Relaxed crystal structures

NbO2 (I41/amd), relaxed in r2SCANh:
{"group": "I4_1/amd", "origin": 1, "cell": {"a": 3.999, "c": 8.778}, "sites": [["Nb", "4a", 0, 0, 0], ["O", "8e", 0, 0, 0.2448]]}

NbO2 (P42/n), relaxed in r2SCANh:
{"group": "P4_2/n", "origin": 2, "cell": {"a": 10.724, "c": 5.986}, "sites": [["Nb", "8g", 0.1074, 0.4141, 0.9004], ["Nb", "8g", 0.0851, 0.4128, 0.3456], ["O", "8g", 0.9165, 0.4425, 0.8772], ["O", "8g", 0.9126, 0.4579, 0.3722], ["O", "8g", 0.2864, 0.413, 0.8729], ["O", "8g", 0.2707, 0.4197, 0.3871]]}

NbO2 (Immm), relaxed in r2SCANh:
{"group": "Immm", "cell": {"a": 7.162, "b": 10.334, "c": 6.413}, "sites": [["Nb", "8n", 0.2628, 0.2816, 0], ["Nb", "4i", 0, 0, 0.2923], ["O", "16o", 0.1873, 0.1364, 0.2264], ["O", "4g", 0, 0.322, 0], ["O", "4h", 0, 0.3042, 0.5]]}

NbO2 (P-4), relaxed in r2SCANh:
{"group": "P-4", "cell": {"a": 9.176, "c": 6.324}, "sites": [["Nb", "4h", 0.1708, 0.1761, 0.1264], ["Nb", "4h", 0.1656, 0.2176, 0.6225], ["Nb", "2g", 0, 0.5, 0.8202], ["Nb", "2g", 0, 0.5, 0.4221], ["O", "4h", 0.1564, 0.0601, 0.8686], ["O", "4h", 0.1607, 0.0544, 0.3799], ["O", "4h", 0.1335, 0.3305, 0.8941], ["O", "4h", 0.1316, 0.3317, 0.3502], ["O", "4h", 0.3685, 0.1732, 0.1299], ["O", "4h", 0.3601, 0.1801, 0.6161]]}

NbO2 (I4/mmm), relaxed in r2SCANh:
{"group": "I4/mmm", "cell": {"a": 8.641, "c": 6.423}, "sites": [["Nb", "8h", 0.2113, 0.2113, 0], ["Nb", "4e", 0, 0, 0.2281], ["O", "16m", 0.1565, 0.1565, 0.2992], ["O", "8i", 0.3024, 0, 0]]}

NbO2 (I4/mmm), relaxed in PBEsol:
{"group": "I4/mmm", "cell": {"a": 11.713, "c": 16.672}, "sites": [["Nb", "16n", 0, 0.2295, 0.1133], ["Nb", "8g", 0, 0.5, 0.1428], ["Nb", "16k", 0.1351, 0.6351, 0.25], ["O", "8i", 0.2491, 0, 0], ["O", "16m", 0.1224, 0.1224, 0.1188], ["O", "16n", 0, 0.2544, 0.239], ["O", "32o", 0.3678, 0.1109, 0.1283], ["O", "8f", 0.25, 0.25, 0.25]]}

NbO2 (C2/m), relaxed in r2SCANh:
{"group": "C2/m", "cell": {"a": 11.794, "b": 12.453, "c": 6.318, "beta": 105.29}, "sites": [["Nb", "4i", -0.0001, 0, 0.2008], ["Nb", "8j", 0.205, 0.1284, 0.1054], ["Nb", "8j", 0.2551, 0.1459, 0.6349], ["O", "8j", 0.1206, 0.1126, 0.3357], ["O", "8j", 0.1248, 0.111, 0.7884], ["O", "4i", 0.2967, 0, 0.1417], ["O", "4i", 0.299, 0, 0.6518], ["O", "8j", 0.327, 0.2025, 0.9234], ["O", "8j", 0.318, 0.1945, 0.4002]]}

NbO2 (P-1), relaxed in r2SCANh:
{"group": "P-1", "cell": {"a": 8.597, "b": 7.049, "c": 6.305, "alpha": 63.34, "beta": 100.39, "gamma": 87.16}, "sites": [["Nb", "2i", -0.0009, 0, 0.2028], ["Nb", "2i", 0.3169, 0.095, 0.0339], ["Nb", "2i", 0.3639, 0.1537, 0.5154], ["Nb", "2i", 1.0049, 0.442, 0.7802], ["O", "2i", 0.2309, 0.007, 0.3332], ["O", "2i", 0.2331, 0.0091, 0.777], ["O", "2i", 0.2398, 0.3845, 0.8646], ["O", "2i", 0.226, 0.4047, 0.3556], ["O", "2i", 0.4953, 0.1677, 0.7883], ["O", "2i", 0.4834, 0.1655, 0.286], ["O", "2i", 0.9637, 0.3156, 0.1099], ["O", "2i", 0.9642, 0.3153, 0.5571]]}

NbO2 (P-4), relaxed in PBEsol:
{"group": "P-4", "cell": {"a": 13.506, "c": 5.968}, "sites": [["Nb", "4h", 0.887, 0.6552, 0.3357], ["Nb", "4h", 0.6181, 0.3702, 0.86], ["Nb", "4h", 0.4, 0.1224, 0.8938], ["Nb", "4h", 0.874, 0.402, 0.6292], ["Nb", "4h", 0.6267, 0.6303, 0.5924], ["Nb", "4h", 0.3424, 0.8715, 0.163], ["O", "4h", 0.9736, 0.3556, 0.8645], ["O", "4h", 0.5137, 0.6269, 0.3546], ["O", "4h", 0.4586, 0.8864, 0.3893], ["O", "4h", 0.9657, 0.3562, 0.3782], ["O", "4h", 0.5258, 0.6316, 0.8784], ["O", "4h", 0.4599, 0.8855, 0.89], ["O", "4h", 0.8782, 0.7418, 0.5945], ["O", "4h", 0.6336, 0.2585, 0.6225], ["O", "4h", 0.3668, 0.2248, 0.1242], ["O", "4h", 0.8788, 0.7423, 0.0932], ["O", "4h", 0.6336, 0.2697, 0.1267], ["O", "4h", 0.3742, 0.222, 0.6362]]}

NbO2 (P-1), relaxed in r2SCANh:
{"group": "P-1", "cell": {"a": 8.592, "b": 14.718, "c": 6.303, "alpha": 83.74, "beta": 100.45, "gamma": 90.44}, "sites": [["Nb", "2i", 0.9522, 0.7866, 0.9946], ["Nb", "2i", 0.9532, 0.7866, 0.5896], ["Nb", "2i", 0.2787, 0.8274, 0.8675], ["Nb", "2i", 0.3308, 0.8552, 0.3767], ["Nb", "2i", 1.0022, 0.9755, 0.7567], ["Nb", "2i", 0.6255, 0.7441, 0.7177], ["Nb", "2i", 0.5607, 0.7285, 0.205], ["Nb", "2i", 0.9075, 0.5964, 0.8252], ["Nb", "2i", 0.8769, 0.5575, 0.3243], ["O", "2i", 0.1847, 0.7899, 0.1294], ["O", "2i", 0.1866, 0.7931, 0.5716], ["O", "2i", 0.23, 0.9514, 0.8141], ["O", "2i", 0.2164, 0.9608, 0.3164], ["O", "2i", 0.4688, 0.861, 0.6488], ["O", "2i", 0.4501, 0.8592, 0.1461], ["O", "2i", 0.945, 0.9211, 0.032], ["O", "2i", 0.9459, 0.9209, 0.4813], ["O", "2i", 0.7211, 0.7824, 0.4597], ["O", "2i", 0.7183, 0.7815, 0.0076], ["O", "2i", 0.4397, 0.7174, 0.9131], ["O", "2i", 0.4519, 0.7172, 0.4442], ["O", "2i", 0.6856, 0.6168, 0.7714], ["O", "2i", 0.6822, 0.6135, 0.2648], ["O", "2i", 0.9646, 0.6524, 0.5504], ["O", "2i", 0.9595, 0.6512, 0.1038], ["O", "2i", 0.8788, 0.4824, 0.0937], ["O", "2i", 0.8783, 0.4919, 0.6031]]}
